Relaxed structures: Al0.1875Ga0.8125N/In0.375Al0.625N on In0.1875Ga0.8125N(0001)

Each layer is strained to the substrate's lattice, and an alloy is one quasirandom cell.

Bulk Al0.1875Ga0.8125N, strained in its (0001) plane (Al0.1875Ga0.8125N), relaxed in r2SCAN+rVV10:
{"group": "Cm", "cell": {"a": 11.258, "b": 6.5, "c": 10.16, "beta": 90.0}, "sites": [["Al", "2a", 0.1666, 0, 0.1228], ["Al", "2a", 0.1668, 0.5, 0.1239], ["Al", "2a", 0.3328, 0.5, 0.3718], ["Ga", "2a", 0.1665, 0, 0.6229], ["Ga", "2a", 0.167, 0.5, 0.6219], ["Ga", "2a", 0.3329, 0, 0.3718], ["Ga", "2a", 0.3331, 0.5, 0.874], ["Ga", "2a", 0.3333, 0, 0.8738], ["Ga", "4b", 0.0835, 0.2503, 0.8749], ["Ga", "4b", 0.0838, 0.25, 0.3708], ["Ga", "4b", 0.4165, 0.2504, 0.1237], ["Ga", "4b", 0.4165, 0.2509, 0.6218], ["N", "2a", 0.1664, 0, 0.8155], ["N", "2a", 0.1666, 0.5, 0.8146], ["N", "2a", 0.1667, 0, 0.3092], ["N", "2a", 0.1705, 0.5, 0.3112], ["N", "2a", 0.3295, 0.5, 0.0664], ["N", "2a", 0.3299, 0, 0.0668], ["N", "2a", 0.333, 0.5, 0.5591], ["N", "2a", 0.3331, 0, 0.5644], ["N", "4b", 0.0835, 0.25, 0.5635], ["N", "4b", 0.087, 0.2504, 0.0688], ["N", "4b", 0.4148, 0.2555, 0.3163], ["N", "4b", 0.4169, 0.2503, 0.8152]]}

Bulk In0.375Al0.625N, strained in its (0001) plane (10 Al, 6 In and 16 N atoms), relaxed in r2SCAN+rVV10:
32
Lattice="6.5 0 0 -3.25 5.6292 0 0 0 10.5792" pbc="T T T"
N -0.025 3.901 0.629
N 1.773 0.873 0.772
N 4.721 0.882 0.834
N 3.247 3.733 0.916
In 0.009 1.884 1.362
Al -1.622 4.712 1.37
Al 1.603 4.703 1.369
Al 3.237 1.857 1.467
N -1.74 4.781 3.257
N 1.741 4.765 3.284
N 3.238 1.863 3.384
N 0.013 1.72 3.472
Al 3.271 3.769 3.898
Al 1.619 0.912 4.006
Al 4.882 0.935 3.967
In -0.015 3.769 3.966
N 3.392 3.698 5.806
N 1.623 0.914 5.94
N 4.887 1.06 5.865
N -0.118 3.681 6.055
Al 3.271 1.889 6.433
Al -0.015 1.88 6.551
Al -1.623 4.663 6.555
In 1.66 4.68 6.585
N 3.251 1.908 8.289
N -0.01 2.025 8.48
N -1.519 4.606 8.453
N 1.511 4.61 8.695
In 1.649 0.939 9.196
Al -0.03 3.763 9.224
In 4.838 0.974 9.272
In 3.28 3.72 9.333

A superlattice of the two layers (22 Al, 18 Ga, 8 In and 48 N atoms), relaxed in r2SCAN:
96
Lattice="6.5 0 0 -3.25 5.6292 0 0 0 31.109" pbc="T T T"
N 1.621 0.955 0.626
N 4.848 0.955 0.62
N 3.233 3.707 0.553
N -0.016 3.706 0.825
Al -0.016 1.838 1.235
Al 3.235 1.872 1.205
Ga -1.668 4.684 1.269
Ga 1.636 4.685 1.268
N -0.01 1.845 3.136
N 3.241 1.916 3.128
N -1.685 4.663 3.223
N 1.665 4.663 3.223
Ga 1.62 0.936 3.775
Ga 4.863 0.936 3.776
Ga -0.01 3.73 3.761
Al 3.241 3.733 3.798
N 1.624 0.935 5.739
N 4.868 0.935 5.74
N -0.004 3.742 5.735
N 3.246 3.738 5.703
Ga -1.63 4.683 6.341
Ga 1.623 4.683 6.341
Ga -0.003 1.87 6.352
Ga 3.247 1.872 6.354
N 0.001 1.871 8.318
N 3.251 1.871 8.318
N -1.624 4.692 8.315
N 1.625 4.692 8.315
Ga 1.625 0.938 8.941
Ga 4.878 0.938 8.94
Ga 0.001 3.748 8.929
Ga 3.251 3.75 8.918
N 1.63 0.981 10.92
N 4.883 0.981 10.919
N 0.006 3.712 10.899
N 3.256 3.714 10.874
Al 0.006 1.879 11.493
Al 3.258 1.886 11.469
Ga -1.626 4.686 11.481
Ga 1.638 4.687 11.481
N 0.01 1.886 13.411
N 3.263 1.937 13.367
N -1.656 4.668 13.441
N 1.679 4.67 13.441
Ga 1.668 0.942 13.992
Ga 4.857 0.941 14.002
Al 3.261 3.746 14.039
Ga 0.013 3.782 14.033
N 1.787 0.878 15.934
N 4.749 0.877 15.951
N 3.264 3.748 15.967
N 0.019 3.912 16.004
Al -1.622 4.722 16.55
In 0.023 1.856 16.556
Al 3.263 1.871 16.592
Al 1.657 4.719 16.569
N -1.743 4.793 18.445
N 3.261 1.879 18.539
N 1.779 4.785 18.485
N 0.027 1.732 18.674
In 0.002 3.79 19.131
Al 3.288 3.775 19.102
Al 1.634 0.925 19.19
Al 4.898 0.951 19.165
N 3.4 3.699 21.015
N 1.636 0.922 21.136
N 4.891 1.068 21.07
N -0.11 3.69 21.239
Al 3.276 1.893 21.647
Al -0.007 1.89 21.743
Al -1.613 4.669 21.753
In 1.664 4.685 21.786
N 3.248 1.907 23.511
N -0.007 2.029 23.688
N -1.519 4.612 23.663
N 1.509 4.612 23.909
In 1.646 0.941 24.424
Al -0.033 3.765 24.435
In 4.843 0.977 24.486
In 3.28 3.724 24.549
N -0.043 3.9 26.438
N 1.752 0.873 26.599
N 4.708 0.884 26.637
N 3.234 3.735 26.723
In -0.013 1.888 27.192
Al -1.638 4.708 27.193
Al 1.585 4.704 27.171
Al 3.226 1.859 27.276
N -1.761 4.769 29.1
N 1.717 4.763 29.088
N 3.226 1.865 29.201
N -0.018 1.723 29.32
Al 3.228 3.766 29.729
Al 1.608 0.918 29.814
Al 4.852 0.915 29.803
In -0.021 3.778 29.819

A superlattice of the two layers (20 Al, 20 Ga, 8 In and 48 N atoms), relaxed in r2SCAN:
96
Lattice="6.5 0 0 -3.25 5.6292 0 0 0 31.109" pbc="T T T"
N -0.018 1.845 0.527
N 3.238 1.92 0.52
N -1.699 4.663 0.562
N 1.652 4.659 0.769
Ga 1.615 0.931 1.163
Ga 4.856 0.95 1.211
Ga -0.038 3.725 1.186
Al 3.249 3.731 1.226
N 1.623 0.932 3.136
N 3.258 3.732 3.124
N 4.867 0.944 3.166
N -0.019 3.736 3.154
Ga 1.623 4.679 3.732
Ga -0.002 1.867 3.768
Ga 3.243 1.871 3.77
Ga -1.632 4.684 3.762
N 0.001 1.868 5.729
N 3.246 1.869 5.728
N -1.627 4.691 5.729
N 1.624 4.687 5.712
Ga 4.874 0.932 6.34
Ga 0.001 3.748 6.329
Ga 3.247 3.748 6.329
Ga 1.624 0.936 6.352
N 1.628 0.976 8.324
N 4.877 0.975 8.315
N 0.003 3.711 8.294
N 3.251 3.71 8.289
Al 0.001 1.875 8.875
Al 3.254 1.877 8.876
Ga -1.624 4.684 8.888
Ga 1.629 4.686 8.887
N 0.004 1.88 10.774
N 3.258 1.92 10.777
N -1.653 4.667 10.85
N 1.665 4.668 10.849
Ga 1.638 0.948 11.392
Ga 4.875 0.946 11.403
Ga 0.008 3.747 11.436
Al 3.256 3.74 11.413
N 1.648 0.948 13.344
N 3.259 3.738 13.315
N 4.875 0.945 13.361
N 0.014 3.751 13.416
Ga 0.017 1.845 13.969
Ga 3.256 1.879 14.004
Ga -1.643 4.71 13.955
Ga 1.668 4.704 13.975
N 0.024 1.721 15.913
N -1.745 4.783 15.903
N 1.778 4.774 15.945
N 3.257 1.877 15.996
Al 4.912 0.955 16.54
In 0 3.75 16.504
Al 3.287 3.769 16.534
Al 1.617 0.93 16.567
N 4.91 1.086 18.444
N 3.399 3.704 18.429
N 1.623 0.937 18.516
N -0.109 3.687 18.617
Al 3.281 1.897 19.024
Al -0.003 1.9 19.148
Al -1.61 4.675 19.132
In 1.657 4.699 19.158
N 3.261 1.904 20.887
N -1.507 4.616 21.041
N -0.002 2.035 21.081
N 1.516 4.617 21.282
In 1.654 0.944 21.795
Al -0.023 3.772 21.818
In 4.849 0.977 21.873
In 3.287 3.727 21.914
N -0.027 3.906 23.816
N 1.766 0.875 23.96
N 4.722 0.885 24.023
N 3.244 3.739 24.093
In 0.007 1.891 24.556
Al 3.233 1.861 24.642
Al -1.626 4.714 24.556
Al 1.599 4.705 24.556
N -1.75 4.78 26.454
N 1.729 4.763 26.485
N 3.229 1.866 26.56
N 0.004 1.723 26.678
Al 3.261 3.76 27.091
Al 1.62 0.916 27.194
Al 4.862 0.941 27.155
In -0.03 3.772 27.18
N 3.381 3.677 29.007
N 1.629 0.915 29.134
N 4.855 1.067 29.056
N -0.137 3.678 29.291
Al -0.025 1.85 29.723
Al 3.256 1.884 29.69
Al -1.656 4.673 29.758
In 1.659 4.689 29.755
